TaTi4C5 (I4/m)

The starting structure is a guess, made by putting other elements into another crystal's structure, and relaxing or resizing it with learned potentials.

r2SCAN: meta-GGA DFT (our DFT code), gave the structure
PBEsol: plane-wave DFT (our DFT code), relaxed for itself
PET-OMat-S: machine-learned potential, relaxed for itself

Computing times, on virtual CPUs of a shared AMD EPYC server
Method | k-points | One run
r2SCAN (our DFT code) | 9×9×9 | 60 s on 1 CPU
r2SCAN (VASP) | 9×9×9 | not given
PBEsol (our DFT code) | 9×9×9 | 44 s on 1 CPU
MS-B86bl (VASP) | 9×9×9 | not given
r2SCAN+SOC (our DFT code) | 9×9×9 | 2 min on 2 CPUs
HSE06 (our DFT code) | 9×9×9 | 2.6 min on 8 CPUs
PET-OMat-S | n/a | under 1 s on 1 CPU
One run is the wall time to compute the 10-atom cell from scratch, at fixed geometry with those k-points, plus any analysis of its bands, orbitals and charges, which differs between methods.

The formation energy's elemental references include diamond-cubic C. The density of states is a broadened average over interpolated bands, and can be 20% or more from the value at the Fermi level itself.

The crystal is tetragonal (I4/m). Its primitive cell in fractional coordinates:
a, b, c = 5.337, 5.337, 5.337 Å; α, β, γ = 99.61°, 99.61°, 131.78°
C 0.5 0.5 0
C 0.1 0.6985 0.7985
C 0.9 0.3015 0.2015
C 0.3015 0.1 0.4015
C 0.6985 0.9 0.5985
Ti 0.1986 0.4009 0.5995
Ti 0.8014 0.5991 0.4005
Ti 0.5991 0.1986 0.7976
Ti 0.4009 0.8014 0.2024
Ta 0 0 0

Property | r2SCAN | PBEsol | PET-OMat-S
Formation energy (eV/atom) | −1.038 | −0.927 | −0.876
Volume per atom (Å³) | 10.34 | 10.12 | 10.42
Bulk modulus (GPa) | n/a | 284 | 263
Density of states at E_F (states/eV per atom) | 0.20 | 0.22 | n/a
Shear modulus (GPa) | n/a | 208 | 178
Debye temperature from elasticity (K) | n/a | 824 | 766
Highest phonon at Γ (cm⁻¹) | n/a | 706 | 684

It has no band gap in r2SCAN, and the states at the Fermi level are mainly Ti d and C p. It has none in HSE06 either.

At 0 K, PBEsol finds no imaginary vibration at the zone centre.